Relaxed crystal structures

Nb4O5 (P42/nmc), relaxed in BEEF-vdW:
{"group": "P4_2/nmc", "origin": 2, "cell": {"a": 6.715, "c": 4.843}, "sites": [["Nb", "8g", 0.25, 0.0458, 0.0446], ["O", "2a", 0.75, 0.25, 0.75], ["O", "8f", 0.5363, 0.4637, 0.25]]}
